Relaxed structures: P-6m2 MoC(10-10) on P42/mnm ZnSb2O6(100)

10 cells of MoC(10-10) on 2 of ZnSb2O6(100), with [1-21-9] along [001]; the film is strained by +4.3% and +1.4% in the plane and −1.7% along its normal. The learned potential PET-MAD placed the film on the substrate, for up to three pairs of terminations. DFT then relaxed up to 6 Å on each side of the interface, with the rest of the substrate held and the rest of the film rigid, and the same atoms of each slab alone.

The strained slab of P-6m2 MoC(10-10) alone (50 C and 50 Mo atoms), relaxed in r2SCAN+rVV10:
100
Lattice="0 9.299 0 -9.3351 0 0 0 0 24" pbc="T T F"
C -6.325 0.487 6.796
C -9.126 1.417 6.796
C -2.591 2.347 6.795
C -5.392 3.277 6.796
C -8.192 4.207 6.795
C -1.658 5.137 6.795
C -4.458 6.066 6.796
C -7.259 6.996 6.796
C -0.724 7.926 6.796
C -3.525 8.856 6.796
Mo -1.658 0.487 7.331
Mo -4.459 1.417 7.331
Mo -7.26 2.347 7.331
Mo -0.725 3.277 7.331
Mo -3.526 4.207 7.331
Mo -6.326 5.137 7.331
Mo -9.127 6.067 7.331
Mo -2.592 6.996 7.331
Mo -5.392 7.926 7.331
Mo -8.193 8.856 7.331
C -4.925 0.022 9.032
C -7.726 0.953 9.032
C -1.191 1.882 9.031
C -3.992 2.812 9.032
C -6.792 3.742 9.031
C -0.258 4.672 9.032
C -3.058 5.602 9.031
C -5.859 6.532 9.032
C -8.659 7.462 9.032
C -2.125 8.392 9.031
Mo -0.258 0.022 9.828
Mo -3.058 0.952 9.828
Mo -5.859 1.882 9.828
Mo -8.659 2.812 9.828
Mo -2.125 3.742 9.828
Mo -4.925 4.672 9.828
Mo -7.726 5.602 9.828
Mo -1.191 6.531 9.828
Mo -3.992 7.462 9.828
Mo -6.792 8.391 9.828
C -6.325 0.486 11.49
C -9.125 1.416 11.49
C -2.591 2.345 11.49
C -5.391 3.275 11.49
C -8.192 4.205 11.49
C -1.657 5.135 11.49
C -4.458 6.065 11.49
C -7.258 6.995 11.49
C -0.724 7.925 11.49
C -3.524 8.855 11.49
Mo -1.66 0.488 12.311
Mo -4.46 1.418 12.311
Mo -7.261 2.348 12.311
Mo -0.726 3.278 12.311
Mo -3.527 4.208 12.311
Mo -6.327 5.138 12.311
Mo -9.128 6.068 12.311
Mo -2.593 6.998 12.311
Mo -5.394 7.928 12.311
Mo -8.194 8.858 12.311
C -4.927 0.021 13.973
C -7.727 0.951 13.973
C -1.192 1.881 13.973
C -3.993 2.811 13.973
C -6.794 3.741 13.973
C -0.259 4.671 13.973
C -3.06 5.601 13.973
C -5.86 6.531 13.973
C -8.661 7.461 13.973
C -2.126 8.391 13.973
Mo -0.258 0.026 14.794
Mo -3.059 0.956 14.794
Mo -5.859 1.885 14.794
Mo -8.66 2.815 14.794
Mo -2.125 3.745 14.794
Mo -4.926 4.675 14.794
Mo -7.726 5.605 14.794
Mo -1.192 6.535 14.794
Mo -3.992 7.465 14.794
Mo -6.793 8.395 14.794
C -6.327 0.485 16.544
C -9.128 1.415 16.544
C -2.593 2.344 16.544
C -5.394 3.274 16.544
C -8.194 4.204 16.544
C -1.66 5.134 16.544
C -4.46 6.064 16.544
C -7.261 6.994 16.544
C -0.726 7.924 16.544
C -3.527 8.854 16.544
Mo -1.658 0.488 17.166
Mo -4.459 1.418 17.166
Mo -7.259 2.348 17.166
Mo -0.725 3.278 17.166
Mo -3.525 4.208 17.166
Mo -6.326 5.138 17.166
Mo -9.126 6.068 17.166
Mo -2.592 6.998 17.166
Mo -5.392 7.928 17.166
Mo -8.193 8.858 17.166
